Relaxed structures from a DFT study of NH2 adsorbed on Mo(110) precovered with 2.3 (Cp) per nm²

They can include metastable forms and reference structures, such as a clean host or a free molecule. Learned potentials proposed many of the starting structures, and made any amorphous part.

A slab (C20H22Mo100N), relaxed in rev-vdW-DF2 with the first 50 atoms held:
143
Lattice="13.6343 0 0 -4.5448 12.8545 0 0 0 22.5" pbc="T T F"
Mo 0 0 6
Mo 2.727 0 6
Mo 5.454 0 6
Mo 8.181 0 6
Mo 10.907 0 6
Mo -0.909 2.571 6
Mo 1.818 2.571 6
Mo 4.545 2.571 6
Mo 7.272 2.571 6
Mo 9.998 2.571 6
Mo -1.818 5.142 6
Mo 0.909 5.142 6
Mo 3.636 5.142 6
Mo 6.363 5.142 6
Mo 9.089 5.142 6
Mo -2.727 7.713 6
Mo 0 7.713 6
Mo 2.727 7.713 6
Mo 5.454 7.713 6
Mo 8.181 7.713 6
Mo -3.636 10.284 6
Mo -0.909 10.284 6
Mo 1.818 10.284 6
Mo 4.545 10.284 6
Mo 7.272 10.284 6
Mo 0.909 1.286 8.226
Mo 3.636 1.286 8.226
Mo 6.363 1.286 8.226
Mo 9.089 1.286 8.226
Mo 11.816 1.286 8.226
Mo 0 3.856 8.226
Mo 2.727 3.856 8.226
Mo 5.454 3.856 8.226
Mo 8.181 3.856 8.226
Mo 10.907 3.856 8.226
Mo -0.909 6.427 8.226
Mo 1.818 6.427 8.226
Mo 4.545 6.427 8.226
Mo 7.272 6.427 8.226
Mo 9.999 6.427 8.226
Mo -1.818 8.998 8.226
Mo 0.909 8.998 8.226
Mo 3.636 8.998 8.226
Mo 6.363 8.998 8.226
Mo 9.089 8.998 8.226
Mo -2.727 11.569 8.226
Mo 0 11.569 8.226
Mo 2.727 11.569 8.226
Mo 5.454 11.569 8.226
Mo 8.181 11.569 8.226
Mo 8.19 0.019 10.437
Mo 1.837 2.574 10.447
Mo 10.019 2.576 10.445
Mo 0.889 5.134 10.445
Mo 9.095 5.13 10.435
Mo 11.798 5.152 10.448
Mo -2.709 7.728 10.44
Mo 2.753 7.705 10.448
Mo 5.453 7.736 10.412
Mo -0.917 10.308 10.442
Mo 9.084 12.841 10.444
Mo 2.714 0.015 10.46
Mo -0.887 2.56 10.46
Mo 4.552 2.556 10.463
Mo 7.267 2.587 10.478
Mo 3.63 5.126 10.496
Mo 6.344 5.141 10.48
Mo 0.015 7.723 10.46
Mo 8.196 7.699 10.459
Mo 1.817 10.272 10.452
Mo 4.528 10.306 10.456
Mo 7.264 10.274 10.453
Mo 9.992 10.283 10.461
Mo 0.923 12.835 10.454
Mo 6.37 12.849 10.457
Mo -0.039 3.878 12.516
Mo 7.244 6.467 12.52
Mo 6.389 8.983 12.54
Mo 3.69 1.293 12.557
Mo 9.079 1.261 12.627
Mo 8.184 3.845 12.64
Mo 10.9 3.808 12.552
Mo 2.793 3.88 12.626
Mo 3.61 8.902 12.598
Mo -1.835 8.977 12.623
Mo 0.909 8.989 12.572
Mo -0.046 11.557 12.552
Mo 8.196 11.588 12.629
Mo 6.378 1.222 12.677
Mo 0.954 1.341 12.688
Mo 11.857 1.253 12.671
Mo 5.5 3.859 12.697
Mo -0.96 6.438 12.687
Mo 1.74 6.38 12.66
Mo 9.982 6.384 12.683
Mo 9.138 8.964 12.677
Mo 2.709 11.514 12.688
Mo -2.757 11.606 12.67
Mo 5.402 11.559 12.655
Mo 4.612 6.477 12.754
N 6.862 4.035 14.376
C 2.245 7.855 14.544
C 9.192 0.089 14.64
C 7.97 0.961 14.649
C 3.767 7.756 14.62
C 9.339 11.884 14.643
C 8.104 12.748 14.64
C 6.804 0.044 14.719
C 13.126 1.298 14.736
C 2.81 5.581 14.681
C -2.186 6.4 14.75
C -1.687 7.792 14.652
C 9.559 7.767 14.748
C -2.905 8.678 14.658
C 4.165 11.543 14.722
C -3.141 12.811 14.743
C 4.093 6.316 14.832
C 1.7 6.516 14.818
C 0.922 1.305 14.931
H 6.753 4.916 14.89
C 10.014 6.412 14.931
C 2.727 11.538 14.906
H 1.726 8.718 14.993
H 5.837 0.351 15.13
H 12.508 2.107 15.137
H 6.906 3.281 15.068
H 2.724 4.546 15.057
H 8.587 8.086 15.138
H 4.778 10.739 15.14
H -2.17 12.508 15.144
H -1.587 5.577 15.153
H 4.334 8.476 15.224
H 10.03 0.403 15.267
H 8.012 1.835 15.306
H -0.83 8.101 15.26
H -2.876 9.567 15.294
H 9.32 10.993 15.277
H 7.276 12.426 15.278
H 1.484 2.103 15.411
H 9.44 5.612 15.394
H 0.804 6.33 15.412
H 2.172 10.765 15.436
H 4.813 6.013 15.599

A slab (C20H22Mo100N), relaxed in rev-vdW-DF2 with the first 50 atoms held:
143
Lattice="13.6343 0 0 -4.5448 12.8545 0 0 0 22.5" pbc="T T F"
Mo 0 0 6
Mo 2.727 0 6
Mo 5.454 0 6
Mo 8.181 0 6
Mo 10.907 0 6
Mo -0.909 2.571 6
Mo 1.818 2.571 6
Mo 4.545 2.571 6
Mo 7.272 2.571 6
Mo 9.998 2.571 6
Mo -1.818 5.142 6
Mo 0.909 5.142 6
Mo 3.636 5.142 6
Mo 6.363 5.142 6
Mo 9.089 5.142 6
Mo -2.727 7.713 6
Mo 0 7.713 6
Mo 2.727 7.713 6
Mo 5.454 7.713 6
Mo 8.181 7.713 6
Mo -3.636 10.284 6
Mo -0.909 10.284 6
Mo 1.818 10.284 6
Mo 4.545 10.284 6
Mo 7.272 10.284 6
Mo 0.909 1.286 8.226
Mo 3.636 1.286 8.226
Mo 6.363 1.286 8.226
Mo 9.089 1.286 8.226
Mo 11.816 1.286 8.226
Mo 0 3.856 8.226
Mo 2.727 3.856 8.226
Mo 5.454 3.856 8.226
Mo 8.181 3.856 8.226
Mo 10.907 3.856 8.226
Mo -0.909 6.427 8.226
Mo 1.818 6.427 8.226
Mo 4.545 6.427 8.226
Mo 7.272 6.427 8.226
Mo 9.999 6.427 8.226
Mo -1.818 8.998 8.226
Mo 0.909 8.998 8.226
Mo 3.636 8.998 8.226
Mo 6.363 8.998 8.226
Mo 9.089 8.998 8.226
Mo -2.727 11.569 8.226
Mo 0 11.569 8.226
Mo 2.727 11.569 8.226
Mo 5.454 11.569 8.226
Mo 8.181 11.569 8.226
Mo 10.922 0.009 10.44
Mo -0.879 2.568 10.431
Mo 4.538 2.582 10.439
Mo 0.886 5.135 10.437
Mo 9.092 5.123 10.429
Mo -2.713 7.726 10.447
Mo 5.455 7.734 10.428
Mo -0.909 10.294 10.43
Mo 4.542 10.288 10.427
Mo 9.979 10.282 10.441
Mo -1.828 12.842 10.447
Mo 0.004 0.002 10.451
Mo 5.439 0.013 10.458
Mo 1.842 2.563 10.473
Mo 7.277 2.567 10.479
Mo 10.008 2.578 10.462
Mo 3.625 5.142 10.49
Mo 6.349 5.137 10.486
Mo 11.801 5.148 10.466
Mo 0.017 7.719 10.453
Mo 2.746 7.719 10.454
Mo 8.197 7.693 10.451
Mo 1.804 10.294 10.469
Mo 7.274 10.283 10.482
Mo 3.654 12.837 10.454
Mo 6.385 1.226 12.53
Mo -0.033 3.831 12.524
Mo 7.261 6.458 12.534
Mo 6.394 8.941 12.532
Mo 11.815 1.243 12.616
Mo 10.878 3.82 12.56
Mo 2.777 3.926 12.6
Mo -1.834 8.945 12.589
Mo 3.598 8.934 12.615
Mo 0.915 9.023 12.596
Mo -2.714 11.62 12.591
Mo 2.699 11.563 12.552
Mo 0.955 1.295 12.661
Mo 3.662 1.333 12.685
Mo 9.13 1.261 12.702
Mo 8.185 3.796 12.67
Mo 5.502 3.88 12.666
Mo -0.95 6.436 12.687
Mo 1.724 6.395 12.671
Mo 9.972 6.371 12.683
Mo 9.146 8.985 12.686
Mo 5.411 11.508 12.686
Mo -0.04 11.558 12.696
Mo 8.149 11.581 12.673
Mo 4.617 6.471 12.752
N 6.834 3.863 14.391
C 2.27 7.91 14.541
C 11.912 0.114 14.642
C 10.678 0.981 14.642
C 3.789 7.769 14.622
C -1.719 7.852 14.648
C -2.976 8.692 14.628
C -1.51 11.854 14.629
C 9.522 0.055 14.736
C 2.186 1.229 14.748
C 2.777 5.62 14.709
C 9.527 7.74 14.745
C 6.889 11.566 14.743
C -2.779 12.666 14.652
C -0.394 12.824 14.741
C 4.075 6.325 14.838
C -2.166 6.444 14.759
C 1.691 6.584 14.825
C 3.617 1.299 14.928
C 10.034 6.405 14.935
C 5.455 11.556 14.921
H 6.895 3.049 15.01
H 6.765 4.704 14.975
H 1.781 8.788 14.999
H 1.534 2.014 15.147
H 2.662 4.596 15.102
H 8.55 8.028 15.143
H 0.582 12.55 15.148
H 8.556 0.359 15.151
H -1.54 5.646 15.17
H 4.379 8.481 15.212
H -2.991 9.599 15.241
H 7.502 10.763 15.163
H -1.475 10.94 15.23
H 12.748 0.433 15.271
H 10.688 1.887 15.256
H -0.88 8.198 15.262
H -3.6 12.311 15.283
H 4.149 2.123 15.4
H 9.487 5.586 15.398
H 0.794 6.433 15.427
H 4.896 10.769 15.423
H 4.806 6.006 15.587

A slab (C20H22Mo100N), relaxed in rev-vdW-DF2 with the first 50 atoms held:
143
Lattice="13.6343 0 0 -4.5448 12.8545 0 0 0 22.5" pbc="T T F"
Mo 0 0 6
Mo 2.727 0 6
Mo 5.454 0 6
Mo 8.181 0 6
Mo 10.907 0 6
Mo -0.909 2.571 6
Mo 1.818 2.571 6
Mo 4.545 2.571 6
Mo 7.272 2.571 6
Mo 9.998 2.571 6
Mo -1.818 5.142 6
Mo 0.909 5.142 6
Mo 3.636 5.142 6
Mo 6.363 5.142 6
Mo 9.089 5.142 6
Mo -2.727 7.713 6
Mo 0 7.713 6
Mo 2.727 7.713 6
Mo 5.454 7.713 6
Mo 8.181 7.713 6
Mo -3.636 10.284 6
Mo -0.909 10.284 6
Mo 1.818 10.284 6
Mo 4.545 10.284 6
Mo 7.272 10.284 6
Mo 0.909 1.286 8.226
Mo 3.636 1.286 8.226
Mo 6.363 1.286 8.226
Mo 9.089 1.286 8.226
Mo 11.816 1.286 8.226
Mo 0 3.856 8.226
Mo 2.727 3.856 8.226
Mo 5.454 3.856 8.226
Mo 8.181 3.856 8.226
Mo 10.907 3.856 8.226
Mo -0.909 6.427 8.226
Mo 1.818 6.427 8.226
Mo 4.545 6.427 8.226
Mo 7.272 6.427 8.226
Mo 9.999 6.427 8.226
Mo -1.818 8.998 8.226
Mo 0.909 8.998 8.226
Mo 3.636 8.998 8.226
Mo 6.363 8.998 8.226
Mo 9.089 8.998 8.226
Mo -2.727 11.569 8.226
Mo 0 11.569 8.226
Mo 2.727 11.569 8.226
Mo 5.454 11.569 8.226
Mo 8.181 11.569 8.226
Mo 2.738 0.005 10.442
Mo 10.905 0.01 10.426
Mo -0.897 2.542 10.424
Mo 1.815 2.571 10.446
Mo 0.895 5.127 10.435
Mo 6.379 5.142 10.446
Mo 9.086 5.163 10.425
Mo 2.723 7.704 10.408
Mo 4.526 10.272 10.445
Mo 9.988 10.267 10.442
Mo 5.47 0.002 10.471
Mo 4.548 2.588 10.46
Mo 7.25 2.583 10.464
Mo 9.98 2.582 10.464
Mo 11.81 5.141 10.464
Mo 3.641 5.157 10.464
Mo -2.703 7.705 10.457
Mo 0.021 7.712 10.458
Mo 5.464 7.699 10.462
Mo 8.187 7.726 10.475
Mo -0.931 10.296 10.455
Mo 1.793 10.296 10.464
Mo 7.245 10.298 10.473
Mo -4.534 12.835 10.468
Mo 3.638 12.852 10.48
Mo 11.817 1.287 12.548
Mo 4.616 6.407 12.547
Mo 0.877 9.046 12.54
Mo 9.073 9.012 12.546
Mo 8.158 11.564 12.542
Mo 3.564 1.229 12.579
Mo 9.079 1.324 12.557
Mo 5.399 3.829 12.641
Mo 10.952 3.811 12.552
Mo 0.026 3.876 12.625
Mo -1.808 8.973 12.551
Mo 3.641 9.046 12.575
Mo 0.93 1.252 12.665
Mo 6.422 1.341 12.666
Mo 2.688 3.884 12.652
Mo 8.231 3.927 12.672
Mo -0.871 6.401 12.681
Mo 7.271 6.449 12.692
Mo 10.027 6.428 12.709
Mo 1.859 6.481 12.659
Mo 6.293 9.007 12.713
Mo -2.768 11.511 12.693
Mo -0.013 11.598 12.709
Mo 2.701 11.568 12.709
Mo 5.461 11.614 12.714
N 5.805 2.568 14.37
C 3.717 0.05 14.621
C 2.509 0.96 14.633
C 1.126 4.204 14.637
C 9.906 4.61 14.601
C -0.087 5.106 14.634
C 4.718 9.241 14.639
C 3.484 10.109 14.628
C 1.328 0.067 14.739
C 2.307 5.104 14.712
C 0.432 6.496 14.72
C -1.347 11.522 14.742
C 8.542 4.112 14.828
C 7.699 5.308 14.794
C 9.96 6.062 14.848
C 8.564 6.497 14.803
C 5.872 10.164 14.766
C 3.96 11.51 14.752
H 4.983 2.324 14.929
H 10.761 3.957 14.87
C 1.868 6.467 14.896
C -2.778 11.559 14.933
H 6.561 2.815 15.013
C 5.392 11.517 14.95
H 0.366 0.402 15.14
H 3.275 4.779 15.109
H -0.158 7.32 15.133
H 4.584 0.335 15.226
H 6.696 5.319 15.223
H 8.243 7.441 15.246
H 4.701 8.323 15.237
H 2.622 9.789 15.224
H 6.829 9.855 15.199
H -0.75 10.703 15.154
H 3.339 12.31 15.17
H 2.551 1.847 15.275
H 1.091 3.327 15.291
H -0.925 4.821 15.277
H 2.449 7.249 15.383
H -3.362 10.778 15.416
H 8.353 3.251 15.476
H 10.711 6.545 15.476
H 5.945 12.309 15.452

A slab (C20H22Mo100N), relaxed in rev-vdW-DF2 with the first 50 atoms held:
143
Lattice="13.6343 0 0 -4.5448 12.8545 0 0 0 22.5" pbc="T T F"
Mo 0 0 6
Mo 2.727 0 6
Mo 5.454 0 6
Mo 8.181 0 6
Mo 10.907 0 6
Mo -0.909 2.571 6
Mo 1.818 2.571 6
Mo 4.545 2.571 6
Mo 7.272 2.571 6
Mo 9.998 2.571 6
Mo -1.818 5.142 6
Mo 0.909 5.142 6
Mo 3.636 5.142 6
Mo 6.363 5.142 6
Mo 9.089 5.142 6
Mo -2.727 7.713 6
Mo 0 7.713 6
Mo 2.727 7.713 6
Mo 5.454 7.713 6
Mo 8.181 7.713 6
Mo -3.636 10.284 6
Mo -0.909 10.284 6
Mo 1.818 10.284 6
Mo 4.545 10.284 6
Mo 7.272 10.284 6
Mo 0.909 1.286 8.226
Mo 3.636 1.286 8.226
Mo 6.363 1.286 8.226
Mo 9.089 1.286 8.226
Mo 11.816 1.286 8.226
Mo 0 3.856 8.226
Mo 2.727 3.856 8.226
Mo 5.454 3.856 8.226
Mo 8.181 3.856 8.226
Mo 10.907 3.856 8.226
Mo -0.909 6.427 8.226
Mo 1.818 6.427 8.226
Mo 4.545 6.427 8.226
Mo 7.272 6.427 8.226
Mo 9.999 6.427 8.226
Mo -1.818 8.998 8.226
Mo 0.909 8.998 8.226
Mo 3.636 8.998 8.226
Mo 6.363 8.998 8.226
Mo 9.089 8.998 8.226
Mo -2.727 11.569 8.226
Mo 0 11.569 8.226
Mo 2.727 11.569 8.226
Mo 5.454 11.569 8.226
Mo 8.181 11.569 8.226
Mo 0.005 0 10.45
Mo 10.925 0.011 10.437
Mo -0.881 2.567 10.43
Mo 4.54 2.582 10.44
Mo 0.878 5.133 10.422
Mo 9.089 5.126 10.43
Mo -2.714 7.726 10.447
Mo 5.451 7.732 10.44
Mo -0.898 10.285 10.444
Mo 4.552 10.296 10.411
Mo 9.981 10.281 10.441
Mo -1.827 12.839 10.446
Mo 5.439 0.014 10.457
Mo 1.843 2.566 10.48
Mo 7.278 2.569 10.478
Mo 10.007 2.58 10.461
Mo 3.629 5.134 10.47
Mo 6.348 5.139 10.49
Mo 11.798 5.147 10.469
Mo 0.007 7.719 10.454
Mo 2.736 7.718 10.454
Mo 8.194 7.693 10.453
Mo 1.802 10.289 10.478
Mo 7.274 10.279 10.486
Mo 3.654 12.842 10.452
Mo 6.384 1.237 12.528
Mo -0.033 3.831 12.527
Mo 7.255 6.461 12.534
Mo 6.381 8.938 12.547
Mo 2.699 11.58 12.547
Mo 11.815 1.244 12.614
Mo 10.876 3.822 12.56
Mo 2.765 3.918 12.595
Mo 1.751 6.386 12.565
Mo -1.827 8.942 12.587
Mo 3.582 8.958 12.602
Mo -2.711 11.617 12.591
Mo 0.952 1.286 12.664
Mo 3.667 1.33 12.684
Mo 9.132 1.268 12.699
Mo 8.177 3.8 12.669
Mo 5.481 3.889 12.666
Mo -0.945 6.428 12.674
Mo 9.972 6.373 12.684
Mo 0.969 9.03 12.689
Mo 9.15 8.987 12.683
Mo 5.417 11.519 12.673
Mo -0.034 11.553 12.698
Mo 8.15 11.579 12.671
Mo 4.575 6.462 12.772
N 6.82 3.864 14.386
C 11.906 0.113 14.641
C 10.675 0.986 14.639
C -1.726 7.885 14.648
C 2.537 8.377 14.629
C -2.996 8.704 14.624
C -1.516 11.854 14.627
C -2.782 12.671 14.649
C 9.515 0.065 14.73
C 2.186 1.232 14.75
C 2.747 5.989 14.703
C 1.771 7.094 14.696
C 9.522 7.736 14.749
C 3.997 7.981 14.671
C 6.877 11.567 14.738
C -0.397 12.821 14.738
C -2.152 6.47 14.757
C 3.618 1.297 14.927
C 10.051 6.41 14.937
C 4.1 6.529 14.891
C 5.441 11.563 14.911
H 6.886 3.049 15.004
H 6.753 4.704 14.972
H 8.55 0.37 15.148
H 2.482 5.012 15.129
H 8.542 8.01 15.149
H 0.579 12.545 15.145
H 1.538 2.019 15.151
H -1.51 5.682 15.164
H 4.726 8.629 15.166
H -3.025 9.617 15.228
H 7.485 10.761 15.16
H -1.485 10.943 15.233
H 12.739 0.428 15.276
H 10.688 1.891 15.254
H 0.871 7.023 15.31
H -0.899 8.244 15.27
H 2.233 9.198 15.292
H -3.606 12.316 15.277
H 4.152 2.122 15.396
H 9.516 5.581 15.398
H 4.877 10.78 15.415
H 4.797 6.094 15.611
